Relaxed structures from a DFT study of an O vacancy near the interface of amorphous Al2O3 on ZnO(11-20)

They can include metastable forms and reference structures, such as a clean host or a free molecule. Learned potentials proposed many of the starting structures, and made any amorphous part.

A reaction's end (Al50H2O138Zn64), relaxed in r2SCAN:
254
Lattice="11.2082 0 0 0 10.4233 0 0 0 24.4161" pbc="T T T"
Zn 7.503 2.686 0.278
O 3.919 7.154 0.528
O 9.672 1.724 0.629
Zn 3.816 5.155 0.634
O 7.555 10.055 0.592
Zn 9.544 10.195 0.613
O 7.534 4.599 0.71
Zn 1.852 2.611 0.82
O 1.865 4.611 0.781
Zn 1.978 7.91 0.793
Zn 7.638 7.927 0.832
O 1.974 9.811 0.809
Zn 3.721 0.061 0.939
O 3.766 2.067 0.857
O 9.468 7.263 0.877
Zn 9.29 5.233 0.962
O 6.712 2.076 2.19
Zn 6.719 0.122 2.3
Zn 10.341 2.519 2.283
O 4.72 4.638 2.294
Zn 6.623 5.203 2.258
Zn 4.818 7.803 2.253
O 4.868 9.791 2.332
O 1.031 1.958 2.416
Zn 4.872 2.675 2.401
O 10.405 4.511 2.384
O 1.122 7.171 2.448
O 6.669 7.196 2.352
O 10.378 9.762 2.356
Zn 1.023 10.396 2.364
Zn 1.027 5.222 2.489
Zn 10.483 7.81 2.452
O 3.902 1.955 3.949
O 9.462 1.953 3.944
Zn 7.605 2.615 3.855
O 7.578 4.584 3.908
O 3.904 7.195 3.894
O 7.606 9.783 3.888
Zn 2.028 2.563 3.999
O 2.021 4.54 4.016
Zn 3.865 5.223 3.959
Zn 9.447 5.161 4
O 9.477 7.138 4
Zn 2.048 7.831 4.035
Zn 7.618 7.8 3.953
O 2.03 9.798 3.982
Zn 3.902 10.397 3.956
Zn 9.469 10.402 3.965
O 6.705 1.942 5.502
Zn 10.429 2.554 5.547
O 4.812 4.55 5.55
Zn 6.68 5.179 5.535
Zn 4.833 7.78 5.536
Zn 6.703 10.389 5.53
O 1.091 1.937 5.612
Zn 4.842 2.573 5.565
O 10.431 4.527 5.578
Zn 1.08 5.166 5.629
O 1.096 7.142 5.616
O 6.69 7.153 5.558
Zn 10.439 7.77 5.588
O 10.433 9.748 5.561
O 4.841 9.755 5.552
Zn 1.087 10.386 5.594
Zn 7.651 2.52 7.129
O 7.638 4.494 7.11
O 3.884 7.126 7.136
O 7.658 9.734 7.121
O 3.911 1.916 7.169
O 9.524 1.904 7.18
Zn 2.046 2.549 7.22
O 2.026 4.523 7.228
Zn 9.497 5.129 7.202
Zn 3.888 5.152 7.18
O 9.508 7.105 7.184
Zn 2.022 7.755 7.239
Zn 7.653 7.76 7.162
O 2.039 9.732 7.188
Zn 3.905 10.362 7.167
Zn 9.518 10.353 7.196
Zn 6.688 5.136 8.702
O 6.714 7.1 8.739
Zn 4.858 7.732 8.734
O 6.755 1.848 8.763
Zn 4.899 2.509 8.764
Zn 10.469 2.501 8.787
O 4.828 4.486 8.781
O 10.454 4.475 8.801
Zn 10.417 7.729 8.797
O 4.867 9.709 8.751
O 10.466 9.707 8.805
Zn 6.748 10.285 8.776
Zn 1.112 10.362 8.799
O 1.142 1.917 8.862
Zn 1.104 5.12 8.86
O 1.083 7.102 8.855
Zn 7.706 2.496 10.348
O 7.651 4.446 10.25
O 3.907 7.081 10.327
O 7.706 9.571 10.337
O 9.578 1.808 10.429
O 3.997 1.88 10.386
Zn 3.909 5.108 10.404
Zn 9.497 5.076 10.405
O 9.472 7.065 10.387
Zn 2.079 7.735 10.419
O 2.067 9.701 10.365
Zn 3.942 10.309 10.373
Zn 2.144 2.523 10.455
O 2.025 4.511 10.488
Zn 7.488 7.56 10.539
Zn 9.544 10.234 10.459
Zn 6.798 5.332 11.84
Zn 5.152 7.529 11.822
Zn 10.674 2.417 11.921
O 4.964 9.629 11.928
O 6.786 1.779 12.008
Zn 4.901 2.505 12.032
O 10.479 4.383 12.023
O 4.916 4.497 12.044
Zn 10.442 7.599 11.975
Zn 6.826 10.182 11.985
O 1.32 1.801 12.129
O 10.537 9.616 12.128
Zn 1.243 10.258 12.074
Zn 1.143 5.109 12.2
O 1.196 7.185 12.193
O 7.905 4.154 13.012
O 9.036 6.533 13.127
O 2.667 9.453 13.19
O 3.795 6.799 13.274
O 8.063 9.383 13.271
O 9.287 1.545 13.413
O 3.762 1.601 13.36
Al 7.716 2.465 13.372
O 2.482 4.211 13.383
Al 9.541 4.856 13.532
Al 2.333 7.778 13.502
Al 4.194 10.304 13.467
Al 4.046 5.05 13.55
Al 9.685 10.07 13.715
Al 2.213 2.42 13.751
H 6.162 7.547 13.803
Al 8.239 7.797 14.001
H 5.995 8.228 14.14
O 0.581 2.952 14.287
O 0.167 5.614 14.254
O 5.524 9.979 14.528
O 11.088 0.336 14.593
O 9.922 8.367 14.659
O 6.861 1.976 14.837
Al 10.411 2.058 14.774
O 4.943 4.214 14.824
O 9.461 3.774 14.976
O 1.357 8.172 15.018
Al 11.161 7.106 15.112
Al 1.304 4.433 15.21
Al 6.813 0.252 15.446
O 2.786 5.611 15.643
O 2.399 0.43 15.714
O 7.739 7.528 15.672
Al 0.999 9.888 15.654
O 2.488 3.041 15.763
O 8.585 10.24 15.765
Al 6.167 3.242 15.926
Al 3.79 4.174 16.222
O 6.875 4.91 16.275
O 5.054 7.699 16.412
Al 9.202 8.287 16.433
O 10.193 2.008 16.546
Al 6.456 6.612 16.533
Al 9.928 3.763 16.681
O 0.299 4.541 16.73
O 10.392 6.915 16.657
Al 3.157 1.533 16.87
O 4.646 2.679 16.881
Al 3.468 6.741 17.015
O 6.322 0.069 17.124
Al 9.557 0.496 17.118
O 10.968 9.732 17.112
O 7.249 2.756 17.348
O 4.484 5.327 17.51
O 1.752 6.777 17.716
Al 5.011 9.132 17.674
O 3.903 0.074 17.853
Al 7.374 4.572 17.967
Al 0.187 5.947 17.963
O 9.157 4.449 18.131
O 8.9 8.716 18.102
O 7.124 6.513 18.189
Al 7.007 1.277 18.256
O 2.111 1.607 18.433
O 3.804 7.94 18.425
O 8.695 0.822 18.613
Al 10.825 8.981 18.833
O 2.754 4.124 18.956
Al 7.564 8.012 19.019
Al 4.472 4.473 19.074
Al 2.253 7.675 19.141
Al 2.744 0.1 19.165
Al 1.3 3.032 19.174
O 10.738 7.225 19.203
O 6.127 9.063 19.186
O 1.475 9.256 19.219
O 6.216 4.103 19.265
O 0.343 4.695 19.313
O 10.85 2.34 19.423
Al 9.944 3.926 19.724
O 6.276 1.44 19.948
Al 9.658 1.256 20.163
O 8.614 2.773 20.328
O 10.3 9.929 20.252
O 2.143 6.641 20.495
Al 5.681 10.226 20.47
Al 6.94 3.105 20.566
O 8.15 7.665 20.622
O 3.86 10.271 20.639
Al 2.343 4.805 20.72
Al 9.812 6.899 20.692
O 4.189 4.738 20.825
O 1.72 3.055 20.94
O 9.486 5.178 20.948
O 6.864 4.364 21.837
O 11.012 7.6 21.82
O 6.611 9.626 21.856
O 1.354 0.143 22.047
O 10.124 1.166 22.024
Al 10.848 9.908 21.991
Al 5.279 5.069 22.148
Al 1.621 1.947 22.244
O 5.445 6.825 22.187
Al 1.588 7.085 22.166
Al 7.094 7.746 22.187
Al 3.114 10.095 22.338
O 1.84 5.275 22.404
Al 8.637 4.906 22.547
O 2.913 8.259 22.549
O 3.285 1.558 22.725
O 8.45 6.733 22.88
O 8.757 3.262 23.143
Al 10.11 2.259 23.42
Al 4.556 7.914 23.426
O 0.667 2.744 23.546
O 4.61 4.151 23.53
O 10.14 9.197 23.472
O 6.105 1.56 23.632
O 10.301 5.278 23.631
Al 10.212 7.335 23.594
O 4.494 9.799 23.578
Al 6.342 10.152 23.617
Al 4.534 2.376 23.683
Al 0.843 5.075 23.807
O 6.367 8.241 23.847
O 0.861 6.972 23.95

A reaction's end (Al50H2O138Zn64), relaxed in r2SCAN:
254
Lattice="11.2082 0 0 0 10.4233 0 0 0 24.4161" pbc="T T T"
Zn 7.501 2.707 0.263
O 3.924 7.166 0.526
O 9.682 1.736 0.613
Zn 3.814 5.167 0.631
O 7.557 10.063 0.583
Zn 9.55 10.206 0.606
O 7.535 4.622 0.691
Zn 1.856 2.623 0.813
O 1.86 4.619 0.77
Zn 1.978 7.916 0.782
Zn 7.636 7.935 0.806
O 1.983 9.817 0.814
Zn 3.729 0.074 0.945
O 3.772 2.081 0.861
O 9.467 7.278 0.863
Zn 9.294 5.246 0.957
O 6.721 2.089 2.183
Zn 6.629 5.212 2.248
Zn 6.729 0.133 2.292
Zn 10.349 2.523 2.274
O 4.724 4.65 2.293
O 6.675 7.206 2.334
Zn 4.822 7.811 2.258
O 4.876 9.801 2.338
O 1.04 1.966 2.412
Zn 4.88 2.685 2.404
O 10.411 4.519 2.374
O 1.13 7.18 2.448
Zn 10.49 7.818 2.437
O 10.385 9.772 2.353
Zn 1.032 10.403 2.368
Zn 1.036 5.229 2.485
Zn 7.621 2.62 3.846
O 9.479 1.96 3.944
O 7.595 4.59 3.892
O 3.92 7.204 3.911
Zn 7.637 7.809 3.923
O 7.621 9.793 3.88
O 3.914 1.962 3.956
Zn 2.037 2.568 3.999
O 2.033 4.547 4.012
Zn 3.878 5.23 3.966
Zn 9.465 5.165 4
O 9.497 7.146 3.999
Zn 2.06 7.836 4.035
O 2.039 9.805 3.99
Zn 3.914 10.402 3.968
Zn 9.486 10.407 3.972
O 6.72 1.949 5.495
Zn 6.701 5.179 5.523
O 6.709 7.153 5.523
Zn 6.718 10.396 5.522
O 1.108 1.942 5.618
Zn 4.856 2.577 5.573
Zn 10.444 2.556 5.554
O 10.453 4.532 5.577
O 4.83 4.557 5.558
Zn 1.104 5.167 5.636
O 1.128 7.147 5.631
Zn 4.851 7.782 5.561
Zn 10.469 7.772 5.586
O 4.854 9.758 5.566
O 10.447 9.751 5.572
Zn 1.103 10.39 5.609
Zn 7.673 2.52 7.122
O 7.67 4.495 7.093
Zn 7.696 7.762 7.095
O 7.677 9.735 7.113
O 3.932 1.921 7.181
O 9.544 1.901 7.19
Zn 2.063 2.545 7.231
O 2.059 4.521 7.229
Zn 9.531 5.126 7.214
Zn 3.919 5.157 7.197
O 3.931 7.133 7.186
O 9.553 7.108 7.198
Zn 2.07 7.762 7.247
O 2.054 9.739 7.206
Zn 9.541 10.347 7.222
Zn 3.923 10.364 7.186
O 6.752 1.847 8.743
Zn 6.727 5.118 8.693
O 6.736 7.089 8.657
Zn 4.899 2.524 8.786
Zn 10.494 2.486 8.805
O 4.854 4.508 8.817
O 10.499 4.464 8.801
Zn 4.879 7.725 8.818
Zn 10.527 7.72 8.79
O 4.868 9.703 8.781
O 10.481 9.695 8.835
Zn 6.743 10.293 8.752
Zn 1.131 10.355 8.832
O 1.169 1.911 8.876
Zn 1.147 5.109 8.871
O 1.181 7.093 8.884
O 7.722 4.376 10.203
Zn 7.74 2.422 10.33
Zn 7.717 7.626 10.271
O 7.715 9.594 10.319
O 9.607 1.779 10.436
O 3.995 1.888 10.401
Zn 9.559 5.033 10.432
Zn 3.929 5.139 10.438
O 9.585 7.026 10.37
O 2.055 9.686 10.412
Zn 3.919 10.317 10.391
Zn 2.13 2.517 10.5
O 2.058 4.515 10.508
O 4.012 7.119 10.488
Zn 2.123 7.718 10.493
Zn 9.587 10.208 10.529
H 6.678 6.712 11.252
Zn 6.841 5.089 11.825
O 6.785 1.776 12.003
Zn 10.631 2.368 12.003
O 4.946 9.665 11.951
Zn 6.823 10.178 12.002
Zn 4.89 2.475 12.06
O 10.485 4.353 12.068
O 4.933 4.501 12.077
Zn 10.373 7.58 12.079
Zn 1.181 10.221 12.134
O 1.295 1.771 12.151
Zn 1.135 5.088 12.222
O 1.159 7.154 12.228
Zn 4.993 7.671 12.181
O 10.495 9.57 12.21
O 7.937 4.107 13.054
O 8.999 6.5 13.143
O 8.026 9.259 13.201
O 2.651 9.405 13.204
O 9.271 1.516 13.418
O 3.728 1.594 13.367
Al 7.716 2.424 13.397
O 2.457 4.165 13.387
O 3.683 6.741 13.38
H 6.254 7.253 13.361
Al 4.148 10.304 13.517
Al 9.56 4.835 13.602
Al 4.011 5.003 13.572
Al 2.253 7.753 13.56
Al 2.174 2.387 13.775
Al 7.827 7.633 13.84
Al 9.57 9.949 13.882
O 0.542 2.887 14.341
O 0.134 5.563 14.316
O 5.487 9.986 14.531
O 11.06 0.265 14.614
O 6.783 1.997 14.823
Al 10.366 1.967 14.827
O 9.873 8.295 14.784
O 4.895 4.213 14.861
O 9.454 3.727 15.044
O 1.326 8.134 15.078
Al 11.126 7.072 15.154
Al 1.247 4.363 15.28
Al 6.764 0.269 15.418
O 7.558 7.406 15.574
O 8.536 10.34 15.571
O 2.397 0.392 15.705
O 2.697 5.554 15.721
Al 0.97 9.869 15.704
O 2.481 2.991 15.767
Al 6.138 3.233 15.948
Al 3.749 4.158 16.258
O 6.843 4.877 16.282
O 4.949 7.708 16.366
Al 9.041 7.916 16.378
Al 6.288 6.543 16.523
O 10.112 1.871 16.592
O 10.326 6.72 16.674
Al 9.914 3.629 16.754
O 0.307 4.406 16.842
Al 3.14 1.512 16.862
O 4.624 2.686 16.93
Al 3.412 6.746 17.005
O 6.32 0.076 17.107
Al 9.45 0.27 17.107
O 11.046 9.74 17.192
O 7.247 2.753 17.356
O 4.511 5.368 17.488
Al 4.996 9.13 17.644
O 1.71 6.814 17.748
O 3.897 0.069 17.852
O 8.758 8.787 17.851
Al 7.383 4.574 17.955
Al 0.171 5.912 17.999
O 7.123 6.546 18.128
O 9.158 4.439 18.159
Al 6.996 1.276 18.253
O 2.113 1.608 18.435
O 3.832 7.914 18.437
O 8.66 0.781 18.63
O 2.746 4.153 18.899
Al 7.549 8.064 18.945
Al 11.006 9.025 18.861
Al 1.294 3.045 19.138
Al 4.471 4.487 19.055
Al 2.783 0.137 19.193
O 10.68 7.288 19.165
Al 2.307 7.673 19.169
O 6.108 9.092 19.169
O 6.219 4.137 19.259
O 1.56 9.261 19.297
O 10.84 2.377 19.403
O 0.356 4.737 19.402
Al 9.936 3.946 19.755
O 6.259 1.467 19.942
Al 9.652 1.265 20.122
O 10.336 9.946 20.224
O 8.61 2.78 20.334
O 2.147 6.648 20.508
Al 5.688 10.25 20.462
Al 6.935 3.123 20.554
O 8.137 7.72 20.559
Al 2.306 4.812 20.693
Al 9.784 6.944 20.673
O 3.876 10.303 20.66
O 4.165 4.74 20.802
O 1.743 3.045 20.902
O 9.452 5.219 20.936
O 6.849 4.378 21.831
O 11.009 7.615 21.801
O 6.615 9.649 21.847
O 1.355 0.164 22.049
O 10.119 1.177 22.002
Al 10.852 9.929 21.98
Al 5.258 5.083 22.124
Al 7.083 7.776 22.147
Al 1.624 1.969 22.23
O 5.434 6.842 22.165
Al 1.581 7.09 22.17
Al 3.112 10.112 22.349
O 1.816 5.271 22.389
Al 8.619 4.932 22.539
O 2.907 8.273 22.552
O 3.278 1.576 22.738
O 8.447 6.774 22.836
O 8.755 3.284 23.132
Al 10.103 2.27 23.399
Al 4.555 7.926 23.42
O 0.659 2.78 23.523
O 4.601 4.17 23.519
O 10.149 9.213 23.462
O 6.104 1.576 23.631
O 10.285 5.304 23.615
Al 10.211 7.35 23.576
O 4.494 9.812 23.58
Al 6.342 10.166 23.61
Al 4.534 2.394 23.683
Al 0.827 5.064 23.793
O 6.365 8.254 23.825
O 0.858 6.976 23.942

A reaction's end (Al50O138Zn64), relaxed in r2SCAN:
252
Lattice="11.2082 0 0 0 10.4233 0 0 0 24.4161" pbc="T T T"
Zn 7.528 2.724 0.268
O 3.935 7.184 0.516
O 9.687 1.758 0.587
Zn 3.825 5.186 0.625
O 7.566 10.081 0.596
Zn 9.56 10.223 0.593
O 7.547 4.636 0.695
Zn 1.869 2.644 0.808
O 1.868 4.636 0.756
O 9.474 7.298 0.84
Zn 1.984 7.931 0.78
Zn 7.641 7.959 0.83
O 1.989 9.836 0.796
Zn 3.732 0.097 0.95
O 3.785 2.105 0.855
Zn 9.306 5.27 0.942
O 6.728 2.105 2.182
Zn 6.731 0.15 2.312
Zn 10.345 2.538 2.264
O 4.729 4.668 2.285
Zn 6.638 5.225 2.256
O 6.68 7.222 2.349
Zn 4.825 7.825 2.261
O 4.878 9.816 2.334
O 10.381 9.788 2.342
O 1.038 1.979 2.39
Zn 4.887 2.704 2.409
O 10.408 4.535 2.365
O 1.125 7.197 2.433
Zn 10.481 7.833 2.437
Zn 1.031 10.414 2.357
Zn 1.033 5.246 2.474
O 3.904 1.975 3.942
O 9.473 1.971 3.927
Zn 7.614 2.634 3.86
O 7.583 4.605 3.911
O 3.907 7.215 3.898
O 7.611 9.8 3.894
Zn 2.027 2.579 3.991
O 2.021 4.559 4.003
Zn 3.87 5.24 3.96
Zn 9.456 5.177 3.999
O 9.484 7.157 3.988
Zn 2.046 7.846 4.036
Zn 7.62 7.815 3.967
O 2.027 9.816 3.979
Zn 3.903 10.414 3.963
Zn 9.477 10.418 3.968
O 6.707 1.955 5.498
Zn 10.428 2.563 5.549
O 4.814 4.565 5.549
Zn 6.704 10.398 5.545
O 1.092 1.948 5.6
Zn 4.842 2.585 5.568
O 10.429 4.54 5.581
Zn 1.083 5.176 5.63
Zn 6.687 5.191 5.551
O 1.098 7.154 5.617
O 6.695 7.166 5.573
Zn 4.833 7.79 5.555
Zn 10.436 7.78 5.595
O 4.838 9.765 5.554
O 10.426 9.76 5.569
Zn 1.083 10.395 5.602
Zn 7.651 2.529 7.134
O 7.64 4.505 7.129
O 7.648 9.737 7.136
O 3.905 1.922 7.162
O 9.523 1.909 7.176
Zn 2.038 2.551 7.224
O 2.025 4.528 7.228
Zn 9.505 5.132 7.224
Zn 3.891 5.157 7.19
O 3.889 7.133 7.157
O 9.509 7.111 7.189
Zn 7.648 7.761 7.197
O 2.025 9.737 7.199
Zn 3.894 10.366 7.173
Zn 9.511 10.353 7.221
Zn 2.022 7.758 7.253
Zn 6.702 5.132 8.741
O 6.746 1.859 8.757
Zn 4.887 2.511 8.766
Zn 10.46 2.494 8.802
O 4.836 4.49 8.785
O 10.449 4.474 8.827
O 6.713 7.1 8.784
Zn 4.853 7.732 8.775
Zn 10.423 7.725 8.812
O 4.849 9.709 8.752
O 10.44 9.703 8.837
Zn 6.732 10.293 8.796
Zn 1.089 10.351 8.824
O 1.135 1.909 8.857
Zn 1.105 5.114 8.873
O 1.095 7.099 8.873
Zn 7.703 2.495 10.346
O 7.645 4.459 10.309
O 9.562 1.788 10.419
O 3.981 1.873 10.377
Zn 3.924 5.102 10.415
O 3.935 7.075 10.386
O 9.472 7.053 10.388
O 7.671 9.578 10.356
O 2.023 9.691 10.402
Zn 3.898 10.302 10.367
Zn 2.121 2.5 10.469
O 2.043 4.493 10.488
Zn 9.509 5.062 10.465
Zn 2.096 7.725 10.452
Zn 9.522 10.207 10.525
Zn 7.511 7.582 10.566
Zn 6.823 5.338 11.93
Zn 5.144 7.537 11.938
O 4.906 9.614 11.908
O 6.785 1.773 11.992
Zn 10.627 2.354 11.959
Zn 4.898 2.472 12.026
Zn 10.455 7.595 11.983
Zn 6.771 10.158 12.031
O 1.296 1.785 12.14
O 10.511 4.33 12.059
O 4.919 4.474 12.062
Zn 1.171 10.23 12.134
Zn 1.148 5.078 12.191
O 1.199 7.135 12.209
O 10.485 9.581 12.204
O 7.943 4.16 13.076
O 9.154 6.477 13.091
O 8.031 9.255 13.202
O 2.619 9.419 13.223
O 3.732 1.589 13.339
O 3.775 6.785 13.337
O 9.287 1.555 13.389
Al 7.716 2.465 13.356
O 2.459 4.206 13.424
Al 4.04 5.034 13.539
Al 2.288 7.744 13.545
Al 4.148 10.282 13.459
Al 9.614 4.806 13.6
Al 2.187 2.394 13.748
Al 8.253 7.693 13.936
Al 9.56 10.011 13.874
O 0.571 2.882 14.358
O 0.152 5.578 14.352
O 5.518 10.006 14.448
O 11.078 0.255 14.59
O 6.747 2.022 14.759
Al 10.381 1.959 14.821
O 9.756 8.268 14.834
O 4.934 4.295 14.872
O 9.501 3.721 15.067
O 1.285 8.127 15.052
Al 1.3 4.388 15.24
Al 11.057 7.096 15.179
Al 6.787 0.288 15.347
O 7.481 7.206 15.407
O 8.559 0.052 15.493
O 2.431 0.404 15.703
O 2.536 3.015 15.747
O 2.734 5.597 15.741
Al 1.008 9.875 15.678
Al 6.114 3.214 15.901
Al 3.77 4.204 16.257
O 4.942 7.728 16.336
O 6.872 4.802 16.395
Al 6.218 6.464 16.521
O 10.186 1.845 16.6
Al 10.064 3.601 16.741
O 10.282 6.616 16.698
Al 8.756 7.518 16.659
Al 3.155 1.544 16.842
O 0.423 4.406 16.859
O 4.64 2.749 16.951
Al 3.434 6.798 16.991
O 6.351 10.406 17.032
Al 9.488 0.199 17.059
O 11.154 9.772 17.181
O 7.223 2.556 17.289
O 4.609 5.451 17.476
Al 5.027 9.151 17.605
O 3.947 0.109 17.848
O 1.747 6.88 17.751
O 8.868 8.893 17.764
Al 7.478 4.189 17.904
O 7.372 6.899 17.873
Al 0.239 5.929 17.999
O 9.207 4.342 18.126
Al 6.999 1.127 18.256
O 2.157 1.647 18.424
O 3.903 7.941 18.454
O 8.689 0.759 18.624
Al 11.079 9.055 18.828
O 2.803 4.209 18.855
Al 7.642 8.3 18.94
Al 4.54 4.499 19.014
Al 1.343 3.086 19.114
O 10.706 7.318 19.138
Al 2.825 0.179 19.184
O 6.302 4.144 19.222
Al 2.375 7.712 19.182
O 6.157 9.228 19.173
O 1.621 9.29 19.312
O 10.896 2.396 19.421
O 0.392 4.761 19.394
Al 9.983 3.955 19.754
O 6.281 1.493 19.946
Al 9.69 1.272 20.094
O 10.386 9.958 20.2
O 8.641 2.795 20.302
O 2.196 6.667 20.502
O 8.169 7.791 20.529
Al 5.688 10.308 20.509
Al 6.972 3.129 20.564
Al 9.807 6.98 20.649
Al 2.379 4.84 20.684
O 3.891 10.344 20.671
O 4.238 4.753 20.765
O 1.821 3.079 20.874
O 9.471 5.248 20.898
O 6.879 4.406 21.811
O 11.038 7.633 21.781
O 6.636 9.68 21.861
O 1.371 0.205 22.046
O 10.121 1.188 21.98
Al 10.876 9.951 21.964
Al 5.293 5.109 22.118
O 5.456 6.871 22.149
Al 7.104 7.811 22.142
Al 1.655 2.011 22.21
Al 1.606 7.108 22.162
O 1.859 5.289 22.377
Al 3.119 10.141 22.361
Al 8.653 4.96 22.513
O 2.925 8.301 22.542
O 3.298 1.605 22.739
O 8.473 6.801 22.791
O 8.771 3.31 23.103
Al 10.113 2.289 23.372
Al 4.573 7.949 23.418
O 10.168 9.233 23.444
O 0.667 2.824 23.485
O 4.622 4.196 23.503
O 6.125 1.599 23.625
O 10.3 5.328 23.589
Al 10.233 7.371 23.56
O 4.511 9.835 23.582
Al 6.357 10.187 23.627
Al 4.556 2.42 23.684
Al 0.845 5.068 23.768
O 6.386 8.269 23.825
O 0.877 6.989 23.924
